Relaxed point defects in Dy2Ge2O7 (Fd-3m)

Each is one defect in a periodic cell, named by the atoms that it adds and removes. Nearby atoms may have rearranged, and its site needn't be the most stable one. Unless it was free, the lattice is the bulk crystal's, which may come from another functional.

One O vacancy (Dy16Ge16O55, charge +2), loosely relaxed in r2SCAN:
87
Lattice="0 9.9095 0 -9.9095 0 0 0 0 9.9095" pbc="T T T"
Ge -0.012 0.006 0.005
O -6.195 3.596 0.795
O -1.236 8.666 0.767
O -3.792 1.238 1.235
O -0.781 1.237 1.237
O -8.642 3.201 1.226
O -3.721 4.205 1.25
O -8.673 6.192 1.236
O -5.738 6.192 1.237
O -1.712 6.193 1.236
O -3.72 8.178 1.223
O -8.643 9.183 1.249
O -1.238 3.719 1.706
O -6.193 8.79 1.679
Dy -2.488 0.002 2.471
Ge -0.014 2.47 2.468
Dy -7.444 4.946 2.495
Ge -2.465 4.972 2.476
Ge -4.948 7.432 2.476
Dy -0.042 7.394 2.484
Dy -4.791 2.578 2.579
Ge -7.499 9.755 2.629
O -8.641 1.228 3.197
O -3.719 6.192 3.24
O -6.193 0.793 3.595
O -1.237 1.707 3.718
O -9.156 3.698 3.697
O -6.183 3.725 3.724
O -3.21 3.728 3.727
O -1.233 5.718 3.711
O -6.212 6.703 3.694
O -4.201 8.683 3.7
O -1.251 8.676 3.708
O -8.262 8.611 3.775
O -3.72 1.25 4.205
O -8.658 6.168 4.2
Dy -7.444 2.496 4.948
Ge -2.465 2.477 4.971
Ge -9.907 4.953 4.952
Dy -4.962 4.967 4.966
Ge -7.437 7.403 4.982
Dy -2.476 7.43 4.954
Ge -4.946 9.908 4.953
Dy -0.041 9.901 4.992
O -1.233 3.712 5.717
O -6.211 8.69 5.681
O -8.673 1.239 6.192
O -5.738 1.237 6.191
O -1.712 1.237 6.191
O -3.719 3.24 6.193
O -8.658 4.202 6.167
O -6.637 6.193 6.191
O -3.71 6.191 6.191
O -0.762 6.192 6.192
O -8.657 8.183 6.218
O -3.718 9.142 6.191
O -6.212 3.695 6.702
O -1.233 8.671 6.664
Ge -4.948 2.476 7.431
Dy -0.044 2.486 7.39
Ge -7.437 4.983 7.401
Dy -2.475 4.953 7.431
Ge -9.907 7.431 7.431
Dy -4.963 7.417 7.415
Dy -7.445 9.891 7.437
Ge -2.463 9.907 7.411
O -3.719 1.224 8.177
O -8.658 6.216 8.183
O -8.262 3.773 8.609
O -1.234 0.767 8.663
O -4.202 3.702 8.682
O -1.251 3.708 8.675
O -6.211 5.681 8.689
O -1.233 6.665 8.67
O -9.156 8.686 8.685
O -6.184 8.658 8.657
O -3.209 8.656 8.654
O -6.192 1.681 8.788
O -3.718 6.192 9.142
O -8.636 1.245 9.189
Ge -7.498 2.629 9.754
Dy -4.789 9.805 9.802
Dy -2.486 2.474 9.908
Ge -4.947 4.953 9.907
Dy -0.043 4.99 9.898
Dy -7.444 7.438 9.889
Ge -2.463 7.413 9.905

One Dy vacancy (Dy15Ge16O56, charge -3), loosely relaxed in r2SCAN:
87
Lattice="0 9.9095 0 -9.9095 0 0 0 0 9.9095" pbc="T T T"
Dy -4.954 0.001 -0.001
Ge 0.001 0 -0.001
Ge -7.422 2.487 0.022
Dy -2.482 2.483 -0.001
Dy -9.907 4.955 0.001
Ge -4.954 4.955 -0.001
Dy -7.427 7.426 0
O -6.18 3.729 0.772
O -1.237 8.671 0.762
O -6.674 1.246 1.246
O -0.761 1.238 1.239
O -8.663 3.234 1.245
O -3.699 4.203 1.222
O -5.705 6.209 1.223
O -1.686 6.188 1.208
O -3.721 8.223 1.209
O -8.67 9.148 1.238
O -3.725 1.258 1.256
O -8.651 6.184 1.257
O -1.208 3.722 1.687
O -6.186 8.701 1.687
Ge -7.422 0.023 2.486
Dy -2.483 0.001 2.483
Ge -9.885 2.486 2.486
Ge -2.477 4.955 2.478
Dy -9.907 7.426 2.481
Ge -4.954 7.432 2.478
Dy -4.882 2.592 2.592
Dy -7.316 5.029 2.591
O -3.621 6.287 3.109
O -8.663 1.245 3.234
O -3.11 3.623 3.623
O -6.285 6.799 3.623
O -6.18 0.773 3.728
O -1.208 1.687 3.722
O -9.135 3.728 3.729
O -6.161 3.748 3.747
O -1.22 5.707 3.699
O -8.222 8.701 3.722
O -4.202 8.689 3.699
O -1.256 8.652 3.726
O -3.699 1.223 4.202
O -8.686 6.21 4.203
Dy -2.592 7.316 4.883
Dy -9.908 0.002 4.956
Ge -4.953 0.001 4.955
Ge -2.478 2.479 4.955
Dy -7.317 2.592 5.028
Ge -9.908 4.955 4.954
Ge -7.43 7.432 4.954
O -1.221 3.701 5.707
O -6.208 8.688 5.707
O -5.705 1.222 6.21
O -1.686 1.209 6.187
O -8.651 1.258 6.184
O -8.687 4.204 6.21
O -3.747 6.162 6.161
O -0.771 6.182 6.18
O -8.699 8.223 6.187
O -3.727 9.137 6.181
O -3.622 3.111 6.286
O -6.798 6.287 6.286
O -1.244 8.665 6.675
O -6.286 3.623 6.799
Dy -2.592 4.883 7.317
Dy -5.025 7.319 7.317
Dy -7.425 0.002 7.425
Dy -9.908 2.483 7.426
Ge -4.954 2.479 7.431
Ge -7.43 4.955 7.431
Ge -0.022 7.424 7.423
Ge -2.485 9.887 7.423
O -3.721 1.209 8.222
O -8.7 6.187 8.222
O -1.237 0.762 8.671
O -6.186 1.687 8.7
O -8.222 3.723 8.701
O -4.201 3.701 8.686
O -1.255 3.726 8.653
O -6.208 5.708 8.687
O -1.245 6.674 8.663
O -9.146 8.672 8.671
O -6.184 8.652 8.653
O -3.234 8.664 8.663
O -8.67 1.239 9.148
O -3.728 6.181 9.138
Ge -2.485 7.424 9.886

One Dy vacancy (Dy15Ge16O56, charge -2, atomic moments summing to 0.9 μB), loosely relaxed in r2SCAN:
87
Lattice="0 9.9095 0 -9.9095 0 0 0 0 9.9095" pbc="T T T"
Dy -4.954 0.001 0
Ge 0.001 0.001 0
Ge -7.424 2.485 0.025
Dy -2.479 2.48 0
Ge -4.954 4.955 -0.001
O -6.18 3.729 0.771
O -1.238 8.671 0.759
O -6.668 1.248 1.246
O -0.759 1.24 1.239
O -8.66 3.241 1.246
O -3.698 4.203 1.225
O -5.707 6.211 1.225
O -1.693 6.193 1.213
O -3.716 8.216 1.213
O -8.669 9.149 1.239
O -3.725 1.255 1.256
O -8.653 6.185 1.256
O -1.21 3.72 1.692
O -6.189 8.698 1.692
Ge -7.422 0.026 2.48
Ge -9.883 2.486 2.48
Ge -2.466 4.955 2.465
Ge -4.954 7.442 2.465
Dy -0.004 7.431 2.479
Dy -2.479 9.907 2.478
Dy -4.897 2.582 2.58
Dy -7.326 5.011 2.581
O -3.635 6.273 3.116
O -8.664 1.245 3.236
O -3.112 3.631 3.632
O -6.278 6.796 3.632
O -6.182 0.772 3.727
O -1.211 1.696 3.718
O -9.136 3.727 3.727
O -1.224 5.706 3.697
O -8.213 8.697 3.719
O -4.203 8.684 3.697
O -1.256 8.654 3.729
O -6.156 3.753 3.752
O -3.698 1.225 4.202
O -8.684 6.211 4.202
Dy -2.584 7.325 4.894
Dy -9.908 0.001 4.955
Ge -4.954 0.001 4.955
Ge -2.468 2.469 4.954
Dy -7.324 2.585 5.016
Ge -9.908 4.955 4.954
Ge -7.439 7.441 4.955
O -1.223 3.699 5.707
O -6.21 8.685 5.707
O -5.705 1.226 6.212
O -1.694 1.213 6.19
O -8.653 1.256 6.181
O -8.683 4.204 6.212
O -3.752 6.157 6.157
O -0.771 6.184 6.182
O -8.696 8.214 6.191
O -3.725 9.138 6.181
O -3.629 3.113 6.277
O -6.795 6.279 6.277
O -1.243 8.666 6.673
O -6.272 3.637 6.793
Dy -2.582 4.899 7.329
Dy -5.01 7.328 7.329
Dy -7.429 0.004 7.431
Dy -9.905 2.48 7.431
Ge -4.953 2.468 7.444
Ge -7.441 4.955 7.444
Ge -0.025 7.424 7.429
Ge -2.485 9.884 7.429
O -3.718 1.212 8.217
O -8.697 6.191 8.217
O -1.238 0.761 8.67
O -6.192 1.695 8.696
O -8.215 3.717 8.696
O -4.201 3.699 8.684
O -1.255 3.726 8.653
O -6.21 5.708 8.684
O -1.247 6.669 8.663
O -9.148 8.67 8.67
O -6.182 8.655 8.653
O -3.24 8.662 8.663
O -8.669 1.239 9.15
O -3.727 6.182 9.138
Dy 0 4.954 9.908
Dy -7.428 7.431 9.908
Ge -2.483 7.426 9.884

One Ge vacancy (Dy16Ge15O56, charge -4), loosely relaxed in r2SCAN:
87
Lattice="0 9.9095 0 -9.9095 0 0 0 0 9.9095" pbc="T T T"
Dy -4.953 0 0
Dy -2.343 2.345 -0.001
Dy -9.908 4.955 0.001
Ge -4.954 4.954 0
Ge -2.459 7.449 0.028
Dy -7.565 7.564 0.001
O -6.196 3.712 0.764
O -1.339 8.569 0.908
O -6.67 1.24 1.24
O -3.732 1.234 1.233
O -8.668 3.239 1.24
O -1.74 6.125 1.208
O -8.675 6.177 1.234
O -3.783 8.168 1.208
O -0.906 1.341 1.34
O -3.739 4.186 1.262
O -5.722 6.169 1.262
O -8.568 9.003 1.34
O -1.206 3.784 1.74
O -6.125 8.702 1.74
Dy -2.344 0.001 2.344
Dy -9.907 7.564 2.345
Dy -4.954 2.463 2.464
Ge -0.027 2.461 2.461
Dy -7.445 4.955 2.463
Ge -2.473 4.955 2.475
Ge -4.954 7.436 2.474
Ge -7.447 9.882 2.462
O -8.669 1.24 3.238
O -3.716 6.193 3.248
O -6.196 0.764 3.712
O -9.145 3.713 3.712
O -6.191 3.717 3.718
O -3.247 3.717 3.717
O -1.26 5.725 3.74
O -6.191 6.661 3.717
O -4.184 8.649 3.74
O -1.232 8.676 3.733
O -1.207 1.74 3.784
O -8.168 8.702 3.784
O -3.739 1.261 4.185
O -8.647 6.169 4.186
Dy -9.908 0.001 4.956
Ge -4.954 0 4.955
Dy -7.446 2.463 4.956
Ge -2.473 2.474 4.955
Ge -9.908 4.955 4.955
Dy -4.952 4.956 4.956
Ge -7.434 7.435 4.955
Dy -2.463 7.446 4.956
O -1.26 3.74 5.724
O -6.168 8.648 5.724
O -1.74 1.207 6.125
O -8.7 8.169 6.126
O -8.675 1.235 6.177
O -5.723 1.261 6.169
O -3.715 3.248 6.193
O -8.647 4.186 6.169
O -6.66 6.193 6.193
O -3.715 6.193 6.192
O -0.761 6.197 6.198
O -3.711 9.147 6.198
O -6.191 3.718 6.661
O -1.238 8.67 6.672
Ge -2.46 0.028 7.449
Ge -4.954 2.474 7.436
Ge -7.434 4.954 7.436
Dy -2.463 4.956 7.445
Ge -9.88 7.449 7.449
Dy -4.952 7.445 7.446
Dy -7.564 0.001 7.564
Dy 0 2.345 7.565
O -3.783 1.208 8.169
O -8.701 6.125 8.168
O -1.339 0.907 8.57
O -4.184 3.74 8.648
O -6.168 5.725 8.648
O -9 8.569 8.57
O -6.124 1.74 8.702
O -1.232 3.734 8.676
O -8.168 3.784 8.702
O -1.238 6.67 8.67
O -6.176 8.676 8.677
O -3.237 8.67 8.67
O -8.568 1.34 9.004
O -3.711 6.197 9.147
Ge -7.447 2.461 9.882

One Ge vacancy (Dy16Ge15O56, charge -3, atomic moments summing to 0.9 μB), loosely relaxed in r2SCAN:
87
Lattice="0 9.9095 0 -9.9095 0 0 0 0 9.9095" pbc="T T T"
Dy -4.954 0 0.001
Dy -2.378 2.38 0
Ge -4.954 4.955 0
Ge -2.464 7.444 0.021
Dy -7.536 7.538 -0.001
O -6.197 3.712 0.765
O -1.334 8.575 0.908
O -6.676 1.237 1.237
O -3.733 1.235 1.235
O -8.672 3.233 1.236
O -1.732 6.137 1.216
O -8.674 6.176 1.234
O -3.772 8.174 1.216
O -0.911 1.336 1.334
O -3.736 4.189 1.257
O -5.721 6.173 1.257
O -8.57 8.997 1.337
O -1.215 3.772 1.734
O -6.134 8.694 1.735
Dy 0 7.54 2.371
Dy -2.374 9.905 2.372
Dy -4.952 2.467 2.467
Ge -0.017 2.467 2.466
Dy -7.441 4.957 2.466
Ge -2.476 4.955 2.477
Ge -4.954 7.432 2.477
Ge -7.441 9.89 2.466
O -8.673 1.235 3.231
O -3.715 6.193 3.248
O -6.196 0.766 3.712
O -9.143 3.712 3.711
O -6.192 3.716 3.717
O -3.247 3.716 3.716
O -1.255 5.722 3.736
O -6.192 6.661 3.716
O -4.187 8.653 3.736
O -1.234 8.675 3.735
O -1.215 1.732 3.77
O -8.174 8.694 3.773
O -3.734 1.256 4.188
O -8.651 6.174 4.187
Dy -9.906 0 4.956
Ge -4.954 0 4.956
Dy -7.441 2.466 4.959
Ge -2.476 2.477 4.955
Ge -9.908 4.955 4.955
Dy -4.953 4.955 4.955
Ge -7.431 7.433 4.955
Dy -2.466 7.442 4.953
O -1.255 3.736 5.721
O -6.173 8.653 5.722
O -1.73 1.217 6.14
O -8.693 8.175 6.137
O -8.674 1.235 6.175
O -5.72 1.257 6.174
O -3.714 3.248 6.194
O -8.651 4.189 6.173
O -6.66 6.194 6.194
O -3.715 6.194 6.193
O -0.763 6.198 6.198
O -3.71 9.144 6.198
O -6.191 3.717 6.661
O -1.234 8.674 6.679
Ge -2.466 0.018 7.444
Ge -4.954 2.477 7.433
Ge -7.431 4.955 7.433
Dy -2.466 4.953 7.442
Ge -9.888 7.443 7.444
Dy -4.956 7.443 7.443
Dy -7.538 0.001 7.54
Dy -9.902 2.376 7.538
O -3.77 1.216 8.176
O -8.693 6.135 8.175
O -1.335 0.913 8.576
O -8.997 8.572 8.574
O -6.135 1.734 8.694
O -4.187 3.737 8.652
O -1.234 3.734 8.674
O -8.173 3.774 8.694
O -6.172 5.723 8.653
O -1.235 6.677 8.673
O -6.174 8.675 8.675
O -3.231 8.674 8.674
O -8.575 1.336 9.003
O -3.71 6.198 9.145
Ge -7.442 2.466 9.888
Dy -9.908 4.954 9.908

One interstitial O atom (Dy16Ge16O57, charge -2), loosely relaxed in r2SCAN:
89
Lattice="0 9.9095 0 -9.9095 0 0 0 0 9.9095" pbc="T T T"
Ge -7.426 2.46 0.002
Dy -0.005 4.951 0.002
Ge -2.496 7.439 0.002
Dy -2.502 2.454 0.172
O -6.172 3.699 0.746
O -1.257 8.693 0.747
O -3.938 1.021 1.013
O -6.707 1.185 1.184
O -0.663 1.25 1.25
O -8.624 3.233 1.249
O -5.745 6.187 1.226
O -1.722 6.242 1.25
O -3.769 8.16 1.185
O -8.679 9.12 1.226
O -3.705 4.292 1.25
O -8.68 6.185 1.266
O -6.234 8.632 1.698
O -1.027 3.93 1.756
O -2.665 2.287 2.29
Dy -2.506 0.17 2.45
Ge -7.427 0.003 2.459
Ge -9.9 2.507 2.507
Dy -4.783 2.451 2.452
Dy -7.407 4.915 2.46
Ge -2.449 4.966 2.507
Ge -4.953 7.439 2.459
Dy -0.039 7.457 2.461
O -8.624 1.25 3.233
O -3.706 6.242 3.233
O -6.171 0.748 3.697
O -9.093 3.741 3.739
O -6.143 3.69 3.69
O -1.215 5.772 3.74
O -6.186 6.667 3.713
O -8.199 8.679 3.713
O -4.208 8.694 3.697
O -1.266 8.722 3.689
O -1.024 1.758 3.93
O -3.198 3.93 3.929
O -8.661 6.204 4.198
O -3.705 1.251 4.292
Dy -7.408 2.461 4.915
Ge -7.434 7.431 4.941
Dy -2.495 7.458 4.916
Ge -4.957 -0.001 4.954
Dy -0.007 0.003 4.95
Ge -2.448 2.507 4.963
Ge -9.892 4.973 4.972
Dy -4.953 4.95 4.95
O -6.2 8.665 5.694
O -1.216 3.741 5.772
O -5.746 1.227 6.185
O -1.721 1.25 6.24
O -8.681 1.266 6.183
O -3.706 3.234 6.24
O -8.661 4.198 6.204
O -6.675 6.194 6.193
O -3.69 6.185 6.183
O -0.757 6.204 6.204
O -8.671 8.19 6.193
O -3.729 9.12 6.185
O -6.186 3.714 6.665
O -1.242 8.679 6.666
Ge -2.496 0.004 7.438
Ge -4.952 2.459 7.438
Ge -7.434 4.942 7.431
Dy -4.957 7.398 7.397
Ge -0.014 7.431 7.431
Dy -7.467 9.908 7.397
Dy -0.04 2.46 7.456
Dy -2.495 4.916 7.457
O -3.771 1.185 8.155
O -8.671 6.194 8.19
O -6.316 8.549 8.548
O -6.234 1.699 8.63
O -3.256 8.631 8.63
O -1.257 0.748 8.692
O -8.199 3.714 8.679
O -4.208 3.699 8.691
O -1.264 3.691 8.721
O -6.2 5.696 8.663
O -1.241 6.666 8.679
O -9.169 8.665 8.663
O -8.679 1.227 9.119
O -3.728 6.187 9.12
Dy -5.073 9.794 9.793
Ge -4.957 4.955 9.907
Dy -7.468 7.397 9.906
Ge -0.001 9.908 9.907

One interstitial O atom (Dy16Ge16O57, charge -1, atomic moments summing to 0.9 μB), loosely relaxed in r2SCAN:
89
Lattice="0 9.9095 0 -9.9095 0 0 0 0 9.9095" pbc="T T T"
Ge -9.902 0.004 0.003
Dy -0.008 4.947 0.016
Ge -4.952 4.963 0.002
Dy -2.502 2.454 0.056
O -6.177 3.706 0.755
O -1.25 8.688 0.755
O -3.888 1.069 1.066
O -6.694 1.213 1.212
O -0.67 1.245 1.244
O -8.636 3.243 1.246
O -3.711 4.286 1.245
O -5.739 6.197 1.23
O -1.713 6.229 1.246
O -3.743 8.171 1.212
O -8.668 9.125 1.23
O -8.68 6.186 1.258
O -6.213 8.652 1.701
O -1.109 3.847 1.751
O -2.761 2.194 2.194
Ge -7.427 0 2.468
Dy -2.503 0.056 2.452
Ge -9.881 2.495 2.494
Dy -4.899 2.453 2.453
Dy -7.417 4.942 2.474
Ge -2.46 4.984 2.494
Ge -4.956 7.438 2.468
Dy -0.013 7.449 2.474
O -8.636 1.246 3.242
O -3.709 6.229 3.242
O -6.176 0.756 3.704
O -9.104 3.734 3.733
O -6.166 3.703 3.703
O -1.222 5.761 3.733
O -6.188 6.67 3.716
O -8.195 8.677 3.715
O -4.2 8.689 3.704
O -1.253 8.7 3.703
O -1.11 1.753 3.846
O -3.203 3.846 3.846
O -8.663 6.202 4.199
O -3.711 1.245 4.285
Dy -0.009 0.018 4.947
Dy -7.418 2.474 4.943
Dy -4.938 4.947 4.947
Ge -7.431 7.434 4.949
Dy -2.481 7.448 4.942
Ge -4.952 0.004 4.963
Ge -2.461 2.495 4.983
Ge -9.901 4.964 4.963
O -6.196 8.669 5.703
O -1.222 3.734 5.76
O -5.74 1.231 6.197
O -1.712 1.247 6.228
O -8.68 1.26 6.184
O -3.709 3.244 6.228
O -8.663 4.201 6.202
O -6.67 6.194 6.194
O -3.696 6.186 6.184
O -0.755 6.202 6.201
O -8.671 8.195 6.193
O -3.725 9.125 6.197
O -6.188 3.717 6.669
O -1.239 8.677 6.669
Dy -7.463 0 7.401
Ge -2.487 0.001 7.437
Ge -4.956 2.469 7.437
Dy -0.013 2.474 7.447
Dy -2.481 4.943 7.447
Ge -7.431 4.95 7.433
Dy -4.956 7.403 7.401
Ge -0.005 7.434 7.433
O -3.744 1.212 8.169
O -8.671 6.194 8.194
O -6.274 8.591 8.59
O -1.249 0.756 8.687
O -6.214 1.703 8.651
O -8.195 3.717 8.676
O -4.2 3.706 8.687
O -1.252 3.703 8.699
O -6.195 5.705 8.668
O -1.239 6.67 8.676
O -9.16 8.67 8.668
O -3.253 8.651 8.651
O -8.668 1.231 9.125
O -3.724 6.198 9.125
Dy -5.039 9.826 9.826
Ge -7.427 2.469 9.908
Dy -7.463 7.403 9.907
Ge -2.486 7.438 9.908

One interstitial Dy atom (Dy17Ge16O56, charge +3), loosely relaxed in r2SCAN:
89
Lattice="0 9.9095 0 -9.9095 0 0 0 0 9.9095" pbc="T T T"
Ge -0.036 0.002 0.001
Ge -4.953 4.92 0.001
Dy -0.01 4.945 0.022
O -6.188 3.657 0.709
O -1.298 8.677 0.709
O -6.769 1.14 1.139
O -3.815 8.096 1.139
O -3.761 1.195 1.194
O -8.595 3.248 1.231
O -1.707 6.27 1.231
O -0.827 1.322 1.32
O -3.635 4.129 1.319
O -5.719 6.117 1.254
O -8.679 6.187 1.252
O -8.748 9.146 1.254
O -6.245 8.62 1.675
O -1.051 3.906 1.869
Dy -5.372 2.315 2.315
Dy -2.64 9.493 2.314
Ge -9.668 2.518 2.518
Dy -2.499 2.457 2.455
Dy -7.416 5.018 2.526
Ge -2.437 5.197 2.518
Dy -9.847 7.449 2.526
Ge -5.036 7.396 2.462
Ge -7.47 9.829 2.462
O -8.596 1.231 3.247
O -3.725 6.269 3.247
O -6.188 0.71 3.656
O -6.159 3.691 3.69
O -6.205 6.659 3.724
O -8.206 8.66 3.724
O -4.246 8.677 3.656
O -1.265 8.706 3.69
O -9.038 3.76 3.76
O -1.196 5.827 3.76
O -1.053 1.868 3.904
O -3.087 3.904 3.903
O -3.636 1.321 4.128
O -8.652 6.212 4.213
Ge -4.954 0.002 4.919
Dy -0.01 0.022 4.945
Dy -4.933 4.945 4.944
Dy -7.417 2.527 5.018
Ge -9.876 4.989 4.989
Ge -7.427 7.438 4.976
Dy -2.429 7.449 5.017
Ge -2.437 2.518 5.196
O -6.188 8.678 5.698
O -1.196 3.76 5.826
O -5.719 1.254 6.116
O -3.701 9.146 6.116
O -8.679 1.253 6.185
O -8.653 4.214 6.213
O -6.663 6.197 6.196
O -3.703 6.186 6.185
O -0.742 6.212 6.213
O -8.668 8.202 6.196
O -1.708 1.232 6.269
O -3.724 3.248 6.269
O -6.206 3.725 6.658
O -1.231 8.66 6.658
Dy -9.847 2.526 7.449
Ge -5.036 2.463 7.394
Ge -7.427 4.978 7.437
Dy -2.429 5.018 7.448
Ge -9.887 7.438 7.437
Dy -5 7.388 7.387
Ge -2.493 9.829 7.394
Dy -7.476 9.865 7.387
O -3.816 1.14 8.094
O -8.668 6.198 8.201
O -6.245 1.676 8.619
O -6.242 8.623 8.623
O -3.28 8.62 8.619
O -1.298 0.71 8.676
O -8.206 3.725 8.659
O -4.247 3.658 8.675
O -1.265 3.691 8.706
O -6.187 5.699 8.676
O -1.23 6.659 8.659
O -9.167 8.678 8.676
O -8.748 1.255 9.146
O -3.701 6.117 9.145
Dy -2.641 2.315 9.491
Ge -7.47 2.464 9.829
Ge -2.492 7.395 9.829
Dy -5.033 9.832 9.832
Dy -7.477 7.388 9.864

One interstitial Dy atom (Dy17Ge16O56, charge +2, atomic moments summing to 0.9 μB), loosely relaxed in r2SCAN:
89
Lattice="0 9.9095 0 -9.9095 0 0 0 0 9.9095" pbc="T T T"
Ge -0.042 0.003 0.002
Ge -4.953 4.913 0.002
Dy -0.01 4.946 0.028
O -6.193 3.656 0.714
O -1.3 8.672 0.713
O -6.766 1.138 1.135
O -3.818 8.099 1.135
O -3.763 1.193 1.194
O -8.594 3.254 1.225
O -1.702 6.272 1.224
O -0.834 1.303 1.307
O -3.654 4.122 1.306
O -5.723 6.12 1.253
O -8.677 6.188 1.255
O -8.745 9.142 1.253
O -6.248 8.617 1.674
O -1.047 3.909 1.875
Dy -5.371 2.306 2.309
Dy -2.649 9.495 2.308
Ge -9.663 2.517 2.518
Dy -2.499 2.457 2.469
Dy -7.417 5.015 2.526
Ge -2.438 5.202 2.518
Dy -9.849 7.448 2.525
Ge -5.037 7.398 2.461
Ge -7.467 9.828 2.462
O -8.585 1.227 3.249
O -3.729 6.28 3.248
O -6.195 0.708 3.658
O -6.155 3.689 3.689
O -6.208 6.657 3.726
O -8.208 8.657 3.726
O -4.248 8.67 3.658
O -1.267 8.71 3.689
O -9.025 3.766 3.766
O -1.189 5.84 3.766
O -1.034 1.859 3.907
O -3.096 3.923 3.907
O -3.656 1.3 4.116
O -8.649 6.216 4.213
Ge -4.954 0.002 4.914
Dy -0.008 0.027 4.946
Dy -4.929 4.947 4.945
Dy -7.418 2.526 5.018
Ge -9.872 4.994 4.991
Ge -7.426 7.439 4.978
Dy -2.431 7.447 5.018
Ge -2.437 2.519 5.19
O -6.188 8.677 5.703
O -1.189 3.766 5.834
O -5.723 1.257 6.116
O -3.699 9.143 6.116
O -8.677 1.254 6.187
O -8.649 4.216 6.215
O -6.66 6.2 6.2
O -3.703 6.188 6.187
O -0.74 6.216 6.215
O -8.665 8.205 6.2
O -1.704 1.227 6.268
O -3.729 3.252 6.268
O -6.208 3.726 6.657
O -1.23 8.657 6.657
Dy -9.851 2.524 7.445
Ge -5.033 2.463 7.396
Ge -7.427 4.979 7.438
Dy -2.432 5.014 7.445
Ge -9.886 7.439 7.438
Dy -4.995 7.39 7.389
Ge -2.493 9.832 7.396
Dy -7.475 9.87 7.389
O -3.817 1.138 8.095
O -8.664 6.201 8.204
O -6.246 1.67 8.616
O -6.244 8.621 8.623
O -3.286 8.619 8.616
O -1.3 0.71 8.672
O -8.21 3.727 8.655
O -4.246 3.655 8.672
O -1.262 3.694 8.711
O -6.189 5.701 8.676
O -1.228 6.655 8.655
O -9.164 8.677 8.676
O -8.748 1.256 9.14
O -3.7 6.117 9.14
Dy -2.643 2.313 9.501
Ge -7.469 2.463 9.828
Ge -2.492 7.397 9.827
Dy -5.028 9.837 9.825
Dy -7.475 7.39 9.868

One interstitial Ge atom (Dy16Ge17O56, charge +4), loosely relaxed in r2SCAN:
89
Lattice="0 9.9095 0 -9.9095 0 0 0 0 9.9095" pbc="T T T"
O -6.19 3.714 0.739
O -1.24 8.67 0.738
O -6.679 1.244 1.243
O -3.715 1.238 1.236
O -0.765 1.2 1.202
O -8.63 3.249 1.195
O -3.748 4.192 1.204
O -8.672 6.191 1.235
O -5.711 6.186 1.242
O -1.705 6.231 1.191
O -3.709 8.183 1.243
O -8.678 9.151 1.242
O -6.195 8.67 1.686
O -1.236 3.707 1.819
Ge -9.689 2.266 2.256
Ge -2.687 5.18 2.263
Dy -5.022 2.436 2.432
Dy -7.359 4.994 2.432
Dy -9.87 7.502 2.434
Dy -2.519 9.84 2.431
Ge -4.994 7.466 2.466
Ge -7.399 9.871 2.466
O -8.637 1.2 3.242
O -3.759 6.229 3.243
O -6.198 0.742 3.714
O -1.246 1.818 3.719
O -9.263 3.709 3.705
O -6.195 3.713 3.714
O -3.135 3.708 3.718
Ge -1.245 3.708 3.708
O -1.255 5.601 3.693
O -6.199 6.686 3.712
O -8.179 8.667 3.713
O -4.213 8.667 3.714
O -1.243 8.667 3.713
O -3.76 1.196 4.186
O -8.643 6.222 4.184
Dy -7.359 2.435 4.99
Dy -5.026 4.997 4.988
Ge -7.4 7.464 4.958
Dy -2.523 7.503 4.993
Dy -9.871 9.837 4.988
Ge -4.996 9.868 4.958
Ge -2.696 2.257 5.161
Ge -9.697 5.159 5.172
O -1.233 3.724 5.6
O -6.197 8.667 5.743
O -8.67 1.237 6.189
O -5.709 1.242 6.186
O -1.712 1.204 6.229
O -3.75 3.241 6.228
O -8.631 4.179 6.227
O -6.68 6.183 6.183
O -3.718 6.192 6.188
O -0.771 6.229 6.221
O -8.679 8.184 6.183
O -3.713 9.156 6.186
O -6.192 3.714 6.683
O -1.24 8.671 6.683
Dy -4.967 7.436 7.441
Dy -7.423 9.892 7.441
Dy -9.869 2.433 7.503
Ge -4.991 2.469 7.468
Ge -7.394 4.96 7.465
Dy -2.521 4.996 7.496
Ge -9.903 7.467 7.462
Ge -2.484 9.873 7.467
O -3.71 1.243 8.182
O -8.679 6.183 8.18
O -1.238 0.744 8.67
O -6.194 1.684 8.666
O -8.174 3.712 8.665
O -4.208 3.716 8.669
O -1.241 3.714 8.664
O -6.193 5.74 8.668
O -1.24 6.688 8.662
O -9.122 8.669 8.667
O -6.191 8.67 8.668
O -3.269 8.67 8.666
O -8.677 1.244 9.15
O -3.71 6.186 9.149
Dy -2.519 2.439 9.846
Dy -9.868 4.996 9.831
Ge -7.394 2.467 9.87
Ge -4.987 4.963 9.873
Dy -7.42 7.443 9.897
Ge -2.487 7.467 9.868
Ge -9.9 9.873 9.872
Dy -4.964 9.899 9.902
